Relaxed surfaces of PtLiZn2 (Fm-3m)

Miller indices refer to the conventional cell with roughly a = 6.0 Å. A slab's termination, or an adsorbate's site, needn't be the most stable one. Unless it was free, the lattice is the bulk crystal's, which may come from another functional.

A (110) slab (4 Li, 4 Pt and 8 Zn atoms), relaxed in RPBE:
16
Lattice="4.3609 0 0 0 6.1672 0 0 0 20.7614" pbc="T T F"
Zn 2.18 1.396 7.037
Zn 2.18 4.772 7.037
Li 0 3.084 7.145
Pt 0 0 7.299
Pt 2.18 3.084 9.124
Li 2.18 0 9.26
Zn 0 1.533 9.402
Zn 0 4.634 9.402
Zn 2.18 1.551 11.359
Zn 2.18 4.617 11.359
Li 0 3.084 11.502
Pt 0 0 11.637
Pt 2.18 3.084 13.462
Li 2.18 0 13.616
Zn 0 1.688 13.724
Zn 0 4.479 13.724

A (110) slab with H added as an adsorbate (1 H, 8 Li, 8 Pt and 16 Zn atoms), relaxed in RPBE with the first 16 atoms held:
33
Lattice="4.3609 6.1672 0 -4.3609 6.1672 0 0 0 20.7614" pbc="T T F"
Zn -2.18 4.772 5.787
Zn 2.18 4.772 5.787
Zn -2.18 7.563 5.787
Zn 2.18 7.563 5.787
Li 0 3.084 5.895
Li 0 9.251 5.895
Pt 0 0 6.049
Pt 0 6.167 6.049
Pt -2.18 3.084 7.874
Pt 2.18 3.084 7.874
Li -2.18 6.167 8.01
Li 2.18 6.167 8.01
Zn 0 1.533 8.152
Zn 0 4.634 8.152
Zn 0 7.7 8.152
Zn 0 10.802 8.152
Zn -2.18 4.634 10.103
Zn 2.18 7.701 10.103
Li -0.004 3.084 10.223
Zn 2.18 4.549 10.156
Zn -2.18 7.786 10.156
Li 0.004 9.251 10.223
Pt 0 0 10.382
Pt 0 6.167 10.382
Pt -2.18 3.084 12.201
Zn 0 1.681 12.427
Pt 2.18 3.084 12.379
Zn 0 4.486 12.427
Li -2.18 6.18 12.371
Li 2.18 6.154 12.371
Zn 0 7.849 12.427
Zn 0 10.653 12.427
H 2.18 3.084 13.998

A (110) slab with H added as an adsorbate (1 H, 8 Li, 8 Pt and 16 Zn atoms), relaxed in RPBE with the first 16 atoms held:
33
Lattice="4.3609 6.1672 0 -4.3609 6.1672 0 0 0 20.7614" pbc="T T F"
Zn -2.18 4.772 5.787
Zn 2.18 4.772 5.787
Zn -2.18 7.563 5.787
Zn 2.18 7.563 5.787
Li 0 3.084 5.895
Li 0 9.251 5.895
Pt 0 0 6.049
Pt 0 6.167 6.049
Pt -2.18 3.084 7.874
Pt 2.18 3.084 7.874
Li -2.18 6.167 8.01
Li 2.18 6.167 8.01
Zn 0 1.533 8.152
Zn 0 4.634 8.152
Zn 0 7.7 8.152
Zn 0 10.802 8.152
Zn 2.192 4.637 10.113
Zn -2.17 7.705 10.121
Zn 2.185 7.734 10.1
Li 0.018 3.066 10.235
Zn -2.18 4.555 10.187
Li 0.012 9.248 10.225
Pt 0.009 0.024 10.36
Pt 0 6.175 10.361
Pt -2.148 9.276 12.207
Pt 2.226 9.122 12.312
Zn 0.015 4.487 12.409
Li -2.142 6.129 12.37
Li 2.236 6.204 12.414
Zn -0.011 7.833 12.429
Zn 0.082 10.641 12.403
Zn 0.097 1.638 12.473
H 2.675 8.127 13.597
